Relaxed structures: P63/mmc Ti2AlC(0001) on Cm B4C(010)

15 cells of Ti2AlC(0001) on 3 of B4C(010), with [1-210] along [100]; the film is strained by +0.3% and −4.5% in the plane and +1.2% along its normal. The learned potential PET-MAD placed the film on the substrate, for up to three pairs of terminations. DFT then relaxed up to 6 Å on each side of the interface, with the rest of the substrate held and the rest of the film rigid, and the same atoms of each slab alone.

The strained slab of P63/mmc Ti2AlC(0001) alone (30 Al, 30 C and 60 Ti atoms), relaxed in r2SCAN+rVV10:
120
Lattice="-4.2107 7.6664 0 -10.9132 -7.6664 0 0 0 25.6" pbc="T T F"
Ti -10.177 -6.182 7.055
Ti -11.58 -3.627 7.055
Ti -8.555 -3.627 7.055
Ti -5.53 -3.627 7.055
Ti -12.984 -1.071 7.055
Ti -9.959 -1.071 7.055
Ti -6.934 -1.071 7.055
Ti -3.909 -1.071 7.055
Ti -11.362 1.484 7.055
Ti -8.338 1.484 7.055
Ti -5.313 1.484 7.055
Ti -2.288 1.484 7.055
Ti -6.717 4.04 7.055
Ti -3.692 4.04 7.055
Ti -5.095 6.595 7.055
C -10.101 -4.476 8.206
C -7.077 -4.476 8.206
C -11.505 -1.921 8.206
C -8.48 -1.921 8.206
C -5.455 -1.921 8.206
C -12.908 0.635 8.206
C -9.884 0.635 8.206
C -6.859 0.635 8.206
C -3.834 0.635 8.206
C -0.809 0.635 8.206
C -8.262 3.19 8.206
C -5.238 3.19 8.206
C -2.213 3.19 8.206
C -6.641 5.746 8.206
C -3.616 5.746 8.206
Ti -11.646 -5.325 9.388
Ti -8.621 -5.325 9.388
Ti -13.049 -2.769 9.388
Ti -10.024 -2.769 9.388
Ti -7 -2.769 9.388
Ti -3.975 -2.769 9.388
Ti -14.453 -0.214 9.388
Ti -11.428 -0.214 9.388
Ti -8.403 -0.214 9.388
Ti -5.379 -0.214 9.388
Ti -2.354 -0.214 9.388
Ti -9.807 2.342 9.388
Ti -6.782 2.342 9.388
Ti -3.757 2.342 9.388
Ti -5.161 4.897 9.388
Al -10.135 -6.159 11.678
Al -11.538 -3.604 11.678
Al -8.514 -3.604 11.678
Al -5.489 -3.604 11.678
Al -12.942 -1.048 11.678
Al -9.917 -1.048 11.678
Al -6.892 -1.048 11.678
Al -3.868 -1.048 11.678
Al -11.321 1.507 11.678
Al -8.296 1.507 11.678
Al -5.271 1.507 11.678
Al -2.246 1.507 11.678
Al -6.675 4.063 11.678
Al -3.65 4.063 11.678
Al -5.054 6.618 11.678
Ti -11.629 -5.313 13.944
Ti -8.604 -5.313 13.944
Ti -13.032 -2.758 13.944
Ti -10.008 -2.757 13.944
Ti -6.983 -2.758 13.944
Ti -3.958 -2.757 13.944
Ti -14.436 -0.202 13.944
Ti -11.411 -0.202 13.944
Ti -8.386 -0.202 13.944
Ti -5.362 -0.202 13.944
Ti -2.337 -0.202 13.944
Ti -9.79 2.353 13.944
Ti -6.765 2.353 13.944
Ti -3.74 2.353 13.944
Ti -5.144 4.909 13.944
C -10.087 -4.463 15.11
C -7.062 -4.463 15.11
C -11.49 -1.908 15.11
C -8.465 -1.908 15.11
C -5.441 -1.908 15.11
C -12.894 0.647 15.11
C -9.869 0.647 15.11
C -6.844 0.647 15.11
C -3.819 0.647 15.11
C -0.795 0.647 15.11
C -8.248 3.203 15.11
C -5.223 3.203 15.11
C -2.198 3.203 15.11
C -6.627 5.758 15.11
C -3.602 5.758 15.11
Ti -10.165 -6.172 16.284
Ti -11.568 -3.616 16.284
Ti -8.543 -3.616 16.284
Ti -5.519 -3.616 16.284
Ti -12.972 -1.061 16.284
Ti -9.947 -1.061 16.284
Ti -6.922 -1.061 16.284
Ti -3.897 -1.061 16.284
Ti -11.351 1.495 16.284
Ti -8.326 1.495 16.284
Ti -5.301 1.495 16.284
Ti -2.276 1.495 16.284
Ti -6.705 4.05 16.284
Ti -3.68 4.05 16.284
Ti -5.083 6.606 16.284
Al -11.671 -5.336 18.538
Al -8.646 -5.336 18.538
Al -13.074 -2.78 18.538
Al -10.05 -2.78 18.538
Al -7.025 -2.78 18.538
Al -4 -2.78 18.538
Al -14.478 -0.225 18.538
Al -11.453 -0.225 18.538
Al -8.428 -0.225 18.538
Al -5.404 -0.225 18.538
Al -2.379 -0.225 18.538
Al -9.832 2.331 18.538
Al -6.807 2.331 18.538
Al -3.782 2.331 18.538
Al -5.186 4.886 18.538

The interface (30 Al, 216 B, 84 C and 60 Ti atoms), relaxed in r2SCAN+rVV10:
390
Lattice="-4.2107 7.6664 0 -10.9132 -7.6664 0 0 0 43.2" pbc="T T F"
B -13.189 0.155 6.817
B -8.148 0.155 6.817
B -3.107 0.155 6.817
B -9.268 -6 7.066
B -8.437 1.666 7.066
B -3.396 1.666 7.066
B -10.441 -7.148 7.446
B -9.61 0.518 7.446
B -4.569 0.518 7.446
B -13.008 -1.323 7.559
B -7.966 -1.323 7.559
B -2.925 -1.323 7.559
B -12.078 1.213 7.911
B -7.037 1.213 7.911
B -1.996 1.213 7.911
C -8.681 -5.173 8.211
C -7.85 2.494 8.211
C -2.809 2.494 8.211
C -10.808 0.466 8.303
C -5.767 0.466 8.303
C -0.726 0.466 8.303
B -8.012 -3.769 8.367
C -8.864 -2.376 8.363
C -3.822 -2.376 8.363
B -11.478 -1.01 8.356
B -6.437 -1.01 8.356
B -7.182 3.897 8.367
B -2.14 3.897 8.367
C -2.992 5.29 8.363
B -5.606 6.657 8.356
B -10.519 -2.452 8.476
B -5.477 -2.452 8.476
B -4.647 5.214 8.476
B -11.523 -3.641 9.24
B -6.482 -3.641 9.24
B -5.651 4.025 9.24
B -12.99 -1.131 9.312
B -7.948 -1.131 9.312
B -2.907 -1.131 9.312
B -10.9 -6.654 9.661
B -9.35 -5.713 9.65
B -10.07 1.012 9.661
B -5.028 1.012 9.661
B -8.519 1.953 9.65
B -3.478 1.953 9.65
B -12.992 -2.816 9.819
B -7.951 -2.816 9.819
B -11.523 -1.926 9.828
B -6.482 -1.926 9.828
B -7.12 4.85 9.819
B -5.651 5.741 9.828
B -10.898 -4.936 10.182
B -13.591 0.205 10.198
B -8.549 0.205 10.198
B -3.508 0.205 10.198
B -10.067 2.73 10.182
B -5.026 2.73 10.182
B -10.919 -7.652 11.107
B -9.344 -4.74 11.103
C -8.681 -3.299 11.146
B -9.756 -2.356 11.147
B -4.714 -2.356 11.147
C -10.805 -1.384 11.136
C -5.764 -1.384 11.136
B -10.089 0.014 11.107
B -5.047 0.014 11.107
B -12.58 1.423 11.087
B -7.539 1.423 11.087
B -2.498 1.423 11.087
C -10.943 1.492 11.087
C -5.902 1.492 11.087
C -0.86 1.492 11.087
B -8.513 2.927 11.103
B -3.472 2.927 11.103
C -7.85 4.367 11.146
C -2.809 4.367 11.146
B -3.884 5.31 11.147
C -4.933 6.282 11.136
B -10.883 -4.933 12.006
B -13.594 0.189 12.014
B -8.553 0.189 12.014
B -3.511 0.189 12.014
B -10.053 2.734 12.006
B -5.011 2.734 12.006
B -10.874 -6.65 12.542
B -9.377 -5.744 12.528
B -12.98 -2.817 12.465
B -7.939 -2.817 12.465
B -11.483 -1.911 12.479
B -6.441 -1.911 12.479
B -10.044 1.016 12.542
B -5.003 1.016 12.542
B -8.547 1.923 12.528
B -3.506 1.923 12.528
B -7.108 4.849 12.465
B -5.611 5.756 12.479
B -11.489 -3.645 12.993
B -6.447 -3.645 12.993
B -12.989 -1.1 13.001
B -7.947 -1.1 13.001
B -2.906 -1.1 13.001
B -5.617 4.022 12.993
C -8.718 -5.231 13.901
B -7.978 -3.835 13.901
B -10.486 -2.415 13.901
B -5.445 -2.415 13.901
C -8.833 -2.328 13.901
C -3.792 -2.328 13.901
B -11.45 -0.895 13.901
B -6.409 -0.895 13.901
B -1.368 -0.895 13.901
C -10.776 0.557 13.901
C -5.735 0.557 13.901
C -0.693 0.557 13.901
B -11.865 1.486 13.901
B -6.824 1.486 13.901
B -1.782 1.486 13.901
C -7.887 2.435 13.901
C -2.846 2.435 13.901
B -7.147 3.832 13.901
B -2.106 3.832 13.901
B -4.614 5.252 13.901
C -2.962 5.339 13.901
B -11.489 -3.645 14.81
B -6.447 -3.645 14.81
B -12.989 -1.1 14.801
B -7.947 -1.1 14.801
B -2.906 -1.1 14.801
B -5.617 4.022 14.81
B -10.874 -6.65 15.261
B -9.377 -5.744 15.274
B -12.98 -2.817 15.338
B -7.939 -2.817 15.338
B -11.483 -1.911 15.324
B -6.441 -1.911 15.324
B -10.044 1.016 15.261
B -5.003 1.016 15.261
B -8.547 1.923 15.274
B -3.506 1.923 15.274
B -7.108 4.849 15.338
B -5.611 5.756 15.324
B -10.883 -4.933 15.797
B -13.594 0.189 15.788
B -8.553 0.189 15.788
B -3.511 0.189 15.788
B -10.053 2.734 15.797
B -5.011 2.734 15.797
B -9.345 -4.728 16.697
C -8.671 -3.277 16.697
B -9.759 -2.347 16.697
B -4.718 -2.347 16.697
C -10.823 -1.398 16.697
C -5.782 -1.398 16.697
B -10.083 -0.002 16.697
B -5.042 -0.002 16.697
B -12.591 1.418 16.697
B -7.55 1.418 16.697
B -2.509 1.418 16.697
C -10.939 1.506 16.697
C -5.897 1.506 16.697
C -0.856 1.506 16.697
B -8.514 2.938 16.697
B -3.473 2.938 16.697
C -7.84 4.39 16.697
C -2.799 4.39 16.697
B -3.888 5.319 16.697
C -4.951 6.268 16.697
B -4.211 7.665 16.697
B -10.883 -4.933 17.597
B -13.594 0.189 17.606
B -8.553 0.189 17.606
B -3.511 0.189 17.606
B -10.053 2.734 17.597
B -5.011 2.734 17.597
B -10.874 -6.65 18.134
B -9.377 -5.744 18.12
B -12.98 -2.817 18.056
B -7.939 -2.817 18.056
B -11.483 -1.911 18.07
B -6.441 -1.911 18.07
B -10.044 1.016 18.134
B -5.003 1.016 18.134
B -8.547 1.923 18.12
B -3.506 1.923 18.12
B -7.108 4.849 18.056
B -5.611 5.756 18.07
B -11.489 -3.645 18.584
B -6.447 -3.645 18.584
B -12.989 -1.1 18.593
B -7.947 -1.1 18.593
B -2.906 -1.1 18.593
B -5.617 4.022 18.584
B -7.983 -3.851 19.499
B -13.012 -3.836 19.468
B -10.475 -2.414 19.511
B -5.443 -2.423 19.471
C -8.832 -2.333 19.499
C -3.802 -2.33 19.454
B -11.448 -0.897 19.514
B -6.412 -0.893 19.479
B -1.382 -0.895 19.503
C -0.689 0.549 19.517
C -10.785 0.557 19.478
C -5.739 0.563 19.48
B -11.89 1.473 19.532
B -6.841 1.479 19.501
B -1.774 1.486 19.524
C -7.904 2.432 19.513
C -2.839 2.439 19.497
B -7.145 3.815 19.455
B -4.616 5.261 19.503
C -2.959 5.351 19.478
C -8.755 -5.251 19.568
B -11.487 -3.641 20.392
B -6.448 -3.638 20.392
B -12.986 -1.091 20.422
B -7.945 -1.104 20.41
B -2.938 -1.097 20.394
B -5.622 4.04 20.366
B -10.041 1.011 20.814
B -4.999 1.048 20.824
B -7.173 4.843 20.828
B -10.891 -6.732 20.921
B -13.004 -2.806 20.853
B -7.959 -2.821 20.9
B -6.39 -1.901 20.876
B -8.574 1.911 20.885
B -3.503 1.929 20.871
B -5.645 5.75 20.918
B -9.438 -5.781 20.972
B -11.434 -1.923 20.957
B -10.937 -4.923 21.418
B -8.588 0.18 21.381
B -3.566 0.202 21.363
B -10.106 2.716 21.39
B -5.026 2.76 21.351
B -13.661 0.14 21.451
C -7.886 4.341 22.126
C -2.85 4.376 22.111
C -5.648 -1.334 22.157
B -10.114 0.014 22.247
C -8.568 -3.336 22.304
B -5.122 0.118 22.274
B -2.56 1.333 22.257
C -11.015 1.363 22.312
B -7.585 1.372 22.286
C -5.961 1.473 22.271
C -5.045 6.153 22.336
C -10.731 -1.43 22.433
B -12.661 1.31 22.367
C -0.951 1.34 22.416
B -8.592 2.835 22.399
B -3.503 2.879 22.37
B -9.469 -4.802 22.52
B -0.122 -0.057 22.467
B -4.671 -2.318 22.791
B -3.902 5.302 22.863
B -9.704 -2.459 23.045
B -5.236 3.016 23.043
B -11.326 -4.865 23.073
B -10.242 2.684 23.121
B -7.283 -3.789 23.248
B -6.899 3.63 23.166
B -1.977 3.579 23.158
B -13.261 -2.496 23.448
B -6.336 -1.905 23.398
B -11.963 -1.427 23.369
B -5.534 4.897 23.385
B -7.331 5.224 23.43
B -7.965 -2.327 23.499
Ti -2.66 1.708 24.746
Ti -10.53 -6.081 24.786
Ti -10.321 -1.011 24.846
Ti -5.734 1.632 24.806
Ti -11.695 1.671 24.77
Ti -8.687 1.759 24.787
Ti -5.484 6.654 24.802
Ti -4.4 -1.047 24.857
Ti -13.349 -0.918 24.89
Ti -4.008 4.159 24.933
Ti -11.908 -3.496 24.99
Ti -8.961 -3.529 25.047
Ti -5.974 -3.477 24.99
Ti -7.354 -0.922 25.078
Ti -7.012 4.191 25.236
C -4.199 0.787 25.922
C -1.189 0.768 25.936
C -13.25 0.789 26.021
C -10.245 0.779 25.954
C -7.247 0.831 26.07
C -4.014 5.889 26.097
C -10.47 -4.401 26.164
C -7.458 -4.367 26.188
C -11.868 -1.763 26.154
C -8.883 -1.795 26.223
C -5.862 -1.769 26.232
C -2.801 -1.733 26.204
C -8.644 3.334 26.158
C -5.55 3.298 26.224
C -2.546 3.306 26.153
Ti -12.004 -5.242 27.25
Ti -14.835 -0.051 27.199
Ti -11.778 -0.039 27.216
Ti -5.726 -0.009 27.25
Ti -2.735 -0.015 27.179
Ti -8.988 -5.234 27.28
Ti -13.419 -2.615 27.263
Ti -10.419 -2.643 27.31
Ti -7.388 -2.647 27.348
Ti -4.377 -2.61 27.33
Ti -8.807 -0.03 27.253
Ti -10.173 2.439 27.257
Ti -4.093 2.432 27.253
Ti -7.155 2.456 27.321
Ti -5.483 5.062 27.335
Al -10.503 -6.018 29.565
Al -11.907 -3.462 29.565
Al -8.882 -3.462 29.565
Al -5.857 -3.462 29.565
Al -13.31 -0.907 29.565
Al -10.285 -0.907 29.565
Al -7.261 -0.907 29.565
Al -4.236 -0.907 29.565
Al -11.689 1.649 29.565
Al -8.664 1.649 29.565
Al -5.639 1.649 29.565
Al -2.615 1.649 29.565
Al -7.043 4.204 29.565
Al -4.018 4.204 29.565
Al -5.422 6.76 29.565
Ti -11.997 -5.171 31.831
Ti -8.972 -5.171 31.831
Ti -13.401 -2.616 31.831
Ti -10.376 -2.616 31.831
Ti -7.351 -2.616 31.831
Ti -4.326 -2.616 31.831
Ti -14.804 -0.061 31.831
Ti -11.779 -0.061 31.831
Ti -8.755 -0.061 31.831
Ti -5.73 -0.061 31.831
Ti -2.705 -0.061 31.831
Ti -10.158 2.495 31.831
Ti -7.133 2.495 31.831
Ti -4.109 2.495 31.831
Ti -5.512 5.05 31.831
C -10.455 -4.322 32.997
C -7.43 -4.322 32.997
C -11.858 -1.767 32.997
C -8.834 -1.767 32.997
C -5.809 -1.767 32.997
C -2.784 -1.766 32.997
C -13.262 0.789 32.997
C -10.237 0.789 32.997
C -7.213 0.789 32.997
C -4.188 0.789 32.997
C -1.163 0.789 32.997
C -8.616 3.344 32.997
C -5.591 3.344 32.997
C -2.567 3.344 32.997
C -3.97 5.9 32.997
Ti -10.533 -6.03 34.171
Ti -11.936 -3.475 34.171
Ti -8.912 -3.475 34.171
Ti -5.887 -3.475 34.171
Ti -13.34 -0.919 34.171
Ti -10.315 -0.919 34.171
Ti -7.29 -0.919 34.171
Ti -4.266 -0.919 34.171
Ti -11.719 1.636 34.171
Ti -8.694 1.636 34.171
Ti -5.669 1.636 34.171
Ti -2.644 1.636 34.171
Ti -7.073 4.192 34.171
Ti -4.048 4.192 34.171
Ti -5.452 6.747 34.171
Al -12.039 -5.194 36.425
Al -9.014 -5.194 36.425
Al -13.443 -2.639 36.425
Al -10.418 -2.639 36.425
Al -7.393 -2.639 36.425
Al -4.368 -2.639 36.425
Al -14.846 -0.083 36.425
Al -11.821 -0.083 36.425
Al -8.797 -0.083 36.425
Al -5.772 -0.083 36.425
Al -2.747 -0.083 36.425
Al -10.2 2.472 36.425
Al -7.175 2.472 36.425
Al -4.151 2.472 36.425
Al -5.554 5.028 36.425
